Relaxed structures from a DFT study of Ru(tmm)(CO)2 adsorbed on Al-terminated RuAl(100)

They can include metastable forms and reference structures, such as a clean host or a free molecule. Learned potentials proposed many of the starting structures, and made any amorphous part.

A slab (Al48C6H6O2Ru37), relaxed in rev-vdW-DF2 with the first 48 atoms held:
99
Lattice="10.7907 0 0 -4.1503 9.9606 0 0 0 25" pbc="T T F"
Al 0 0 6
Al 4.15 0.83 6
Al 8.3 1.66 6
Al 1.66 2.49 6
Al 5.81 3.32 6
Al -0.83 4.15 6
Al 3.32 4.98 6
Al 7.471 5.81 6
Al 0.83 6.64 6
Al 4.98 7.471 6
Al -1.66 8.3 6
Al 2.49 9.131 6
Ru 2.075 0.415 7.496
Ru 6.225 1.245 7.496
Ru -0.415 2.075 7.496
Ru 3.735 2.905 7.496
Ru 7.886 3.735 7.496
Ru 1.245 4.565 7.496
Ru 5.395 5.395 7.496
Ru -1.245 6.225 7.496
Ru 2.905 7.056 7.496
Ru 7.055 7.886 7.496
Ru 0.415 8.716 7.496
Ru 4.565 9.546 7.496
Al 0 0 8.993
Al 4.15 0.83 8.993
Al 8.3 1.66 8.993
Al 1.66 2.49 8.993
Al 5.81 3.32 8.993
Al -0.83 4.15 8.993
Al 3.32 4.98 8.993
Al 7.471 5.81 8.993
Al 0.83 6.64 8.993
Al 4.98 7.471 8.993
Al -1.66 8.3 8.993
Al 2.49 9.131 8.993
Ru 2.075 0.415 10.489
Ru 6.225 1.245 10.489
Ru -0.415 2.075 10.489
Ru 3.735 2.905 10.489
Ru 7.886 3.735 10.489
Ru 1.245 4.565 10.489
Ru 5.395 5.395 10.489
Ru -1.245 6.225 10.489
Ru 2.905 7.056 10.489
Ru 7.055 7.886 10.489
Ru 0.415 8.716 10.489
Ru 4.565 9.546 10.489
Al -0.007 0.021 11.97
Al 4.166 0.831 11.993
Al 8.29 1.681 11.988
Al 1.655 2.505 11.993
Al 5.805 3.305 11.985
Al -0.829 4.138 11.979
Al 3.308 4.97 11.985
Al 7.473 5.797 11.97
Al 0.853 6.638 11.988
Al 4.967 7.468 11.97
Al -1.638 8.302 11.97
Al 2.478 9.127 11.979
Ru 7.061 7.894 13.402
Ru 2.083 0.427 13.466
Ru -0.407 2.063 13.547
Ru 5.397 5.398 13.484
Ru -1.246 6.222 13.484
Ru 0.401 8.719 13.547
Ru 4.562 9.544 13.483
Ru 6.205 1.239 13.561
Ru 3.707 2.862 13.567
Ru 7.873 3.777 13.571
Ru 1.247 4.544 13.562
Ru 2.948 7.06 13.571
Al 8.303 1.659 14.787
Al 5.786 3.333 14.791
Al -0.834 4.155 14.806
Al 3.341 4.962 14.791
Al 0.828 6.643 14.787
Al 2.496 9.128 14.805
Al 7.442 5.905 14.909
Al 5.079 7.481 14.909
Al -1.689 8.311 14.863
Al -4.13 9.938 14.862
Al 4.115 0.786 15.026
Al 1.633 2.439 15.026
Ru 7.109 7.967 16.448
C 3.771 0.72 17.094
C 1.703 2.094 17.094
C 2.347 0.819 17.357
H 4.319 1.621 17.411
H 2.322 2.948 17.413
C 8.04 6.595 17.384
C 5.485 8.312 17.38
H 0.686 2.177 17.5
H 0.092 9.775 17.501
C -2.557 9.646 17.809
O -2.164 5.82 18.036
O 4.544 8.566 18.028
H -1.944 8.918 18.346
H -3.463 9.929 18.35

A slab (Al48C6H6O2Ru37), relaxed in rev-vdW-DF2 with the first 48 atoms held:
99
Lattice="10.7907 0 0 -4.1503 9.9606 0 0 0 25" pbc="T T F"
Al 0 0 6
Al 4.15 0.83 6
Al 8.3 1.66 6
Al 1.66 2.49 6
Al 5.81 3.32 6
Al -0.83 4.15 6
Al 3.32 4.98 6
Al 7.471 5.81 6
Al 0.83 6.64 6
Al 4.98 7.471 6
Al -1.66 8.3 6
Al 2.49 9.131 6
Ru 2.075 0.415 7.496
Ru 6.225 1.245 7.496
Ru -0.415 2.075 7.496
Ru 3.735 2.905 7.496
Ru 7.886 3.735 7.496
Ru 1.245 4.565 7.496
Ru 5.395 5.395 7.496
Ru -1.245 6.225 7.496
Ru 2.905 7.056 7.496
Ru 7.055 7.886 7.496
Ru 0.415 8.716 7.496
Ru 4.565 9.546 7.496
Al 0 0 8.993
Al 4.15 0.83 8.993
Al 8.3 1.66 8.993
Al 1.66 2.49 8.993
Al 5.81 3.32 8.993
Al -0.83 4.15 8.993
Al 3.32 4.98 8.993
Al 7.471 5.81 8.993
Al 0.83 6.64 8.993
Al 4.98 7.471 8.993
Al -1.66 8.3 8.993
Al 2.49 9.131 8.993
Ru 2.075 0.415 10.489
Ru 6.225 1.245 10.489
Ru -0.415 2.075 10.489
Ru 3.735 2.905 10.489
Ru 7.886 3.735 10.489
Ru 1.245 4.565 10.489
Ru 5.395 5.395 10.489
Ru -1.245 6.225 10.489
Ru 2.905 7.056 10.489
Ru 7.055 7.886 10.489
Ru 0.415 8.716 10.489
Ru 4.565 9.546 10.489
Al 7.476 5.822 11.949
Al 10.787 0.003 11.984
Al 4.149 0.8 11.956
Al 8.313 1.644 11.973
Al 1.643 2.505 11.979
Al 5.829 3.317 11.952
Al -0.811 4.149 11.977
Al 3.317 4.997 11.978
Al 0.838 6.649 11.994
Al 4.951 7.472 12.003
Al -1.671 8.324 11.984
Al 2.495 9.099 12.009
Ru 3.755 2.872 13.43
Ru 6.232 1.219 13.513
Ru -0.394 2.1 13.546
Ru 7.897 3.734 13.488
Ru 1.247 4.598 13.534
Ru 5.435 5.417 13.49
Ru -1.261 6.227 13.485
Ru 7.024 7.893 13.54
Ru 0.422 8.725 13.543
Ru 4.547 9.505 13.543
Ru 2.066 0.458 13.56
Ru 2.878 7.016 13.614
Al 5.83 3.309 14.745
Al 10.761 0.018 14.792
Al 4.157 0.844 14.793
Al 8.313 1.648 14.754
Al 3.481 4.884 14.77
Al 7.481 5.81 14.777
Al -1.677 8.302 14.773
Al 1.697 2.609 14.89
Al -0.88 4.158 14.878
Al 0.722 6.694 14.913
Al 2.483 9.128 15.017
Al 4.956 7.444 15.051
Ru 1.889 5.174 16.558
O -0.959 4.281 16.858
C 0.165 4.772 16.979
C 4.713 7.568 17.138
C 2.736 9.092 17.101
C 3.301 4.093 17.244
H 3.436 9.93 17.224
C 3.311 7.811 17.434
H 5.35 8.432 17.38
H 5.106 6.647 17.592
H 1.772 9.299 17.584
O 4.128 3.425 17.737
C 2.472 6.778 18.002
H 1.524 7.163 18.387
H 3.007 6.198 18.762

A slab (Al48C6H6O2Ru37), relaxed in rev-vdW-DF2 with the first 48 atoms held:
99
Lattice="10.7907 0 0 -4.1503 9.9606 0 0 0 25" pbc="T T F"
Al 0 0 6
Al 4.15 0.83 6
Al 8.3 1.66 6
Al 1.66 2.49 6
Al 5.81 3.32 6
Al -0.83 4.15 6
Al 3.32 4.98 6
Al 7.471 5.81 6
Al 0.83 6.64 6
Al 4.98 7.471 6
Al -1.66 8.3 6
Al 2.49 9.131 6
Ru 2.075 0.415 7.496
Ru 6.225 1.245 7.496
Ru -0.415 2.075 7.496
Ru 3.735 2.905 7.496
Ru 7.886 3.735 7.496
Ru 1.245 4.565 7.496
Ru 5.395 5.395 7.496
Ru -1.245 6.225 7.496
Ru 2.905 7.056 7.496
Ru 7.055 7.886 7.496
Ru 0.415 8.716 7.496
Ru 4.565 9.546 7.496
Al 0 0 8.993
Al 4.15 0.83 8.993
Al 8.3 1.66 8.993
Al 1.66 2.49 8.993
Al 5.81 3.32 8.993
Al -0.83 4.15 8.993
Al 3.32 4.98 8.993
Al 7.471 5.81 8.993
Al 0.83 6.64 8.993
Al 4.98 7.471 8.993
Al -1.66 8.3 8.993
Al 2.49 9.131 8.993
Ru 2.075 0.415 10.489
Ru 6.225 1.245 10.489
Ru -0.415 2.075 10.489
Ru 3.735 2.905 10.489
Ru 7.886 3.735 10.489
Ru 1.245 4.565 10.489
Ru 5.395 5.395 10.489
Ru -1.245 6.225 10.489
Ru 2.905 7.056 10.489
Ru 7.055 7.886 10.489
Ru 0.415 8.716 10.489
Ru 4.565 9.546 10.489
Al 4.184 0.832 11.986
Al 8.305 1.673 11.971
Al 1.658 2.506 11.976
Al 5.789 3.316 11.973
Al -0.823 4.183 12
Al 3.312 4.969 11.979
Al 7.484 5.829 11.982
Al 0.816 6.629 11.999
Al 4.988 7.464 11.964
Al -1.659 8.269 12.002
Al 2.461 9.121 11.968
Al -4.141 9.953 11.973
Ru 2.114 0.423 13.448
Ru -0.401 2.08 13.446
Ru 4.552 9.55 13.447
Ru 6.259 1.252 13.524
Ru 7.89 3.75 13.481
Ru 5.391 5.4 13.514
Ru 2.907 7.048 13.524
Ru 3.691 2.867 13.561
Ru 1.246 4.531 13.56
Ru -1.251 6.237 13.632
Ru 7.068 7.905 13.552
Ru 0.374 8.72 13.558
Al 10.769 0.031 14.822
Al 5.811 3.32 14.76
Al 3.319 4.955 14.799
Al 7.458 5.808 14.819
Al 0.836 6.64 14.815
Al 4.989 7.502 14.781
Al 2.49 9.133 14.764
Al 8.316 1.685 14.903
Al -0.824 4.078 14.935
Al 4.231 0.838 14.959
Al 1.625 2.373 15.03
Al -1.716 8.427 15.052
Ru -0.615 1.955 16.489
C 4.141 0.786 17.067
C 1.876 1.765 17.123
C -1.928 9.188 17.064
C 2.728 0.586 17.159
C 9.39 0.44 17.292
H -2.989 9.082 17.331
H 4.52 1.752 17.419
H 0.619 9.903 17.376
H 2.396 2.669 17.475
C -1.331 3.422 17.457
H -1.308 8.473 17.629
H 0.959 1.621 17.767
O 4.649 9.51 17.775
O 8.906 4.233 18.095
